Relaxed structures from a DFT study of a free-standing 2.3 nm thick (111) film of Al (Fm-3m); 10 atomic layers

They can include metastable forms, forms that only their symmetry keeps from distorting, and reference structures, such as a clean host or a free molecule. Many lattices were held, and may come from another functional.

A film (10 Al atoms), relaxed in PBEsol:
10
Lattice="2.8202 0 0 1.4101 2.4424 0 0 0 35.7" pbc="T T F"
Al 0 0 7.47
Al 2.82 1.628 9.802
Al 1.41 0.814 12.094
Al 0 0 14.395
Al 2.82 1.628 16.703
Al 1.41 0.814 18.997
Al 0 0 21.305
Al 2.82 1.628 23.606
Al 1.41 0.814 25.898
Al 0 0 28.23

A film (10 Al atoms), relaxed in r2SCAN:
10
Lattice="2.8202 0 0 1.4101 2.4424 0 0 0 35.7" pbc="T T F"
Al 0 0 7.477
Al 2.82 1.628 9.793
Al 1.41 0.814 12.094
Al 0 0 14.401
Al 2.82 1.628 16.699
Al 1.41 0.814 19.001
Al 0 0 21.299
Al 2.82 1.628 23.606
Al 1.41 0.814 25.907
Al 0 0 28.223
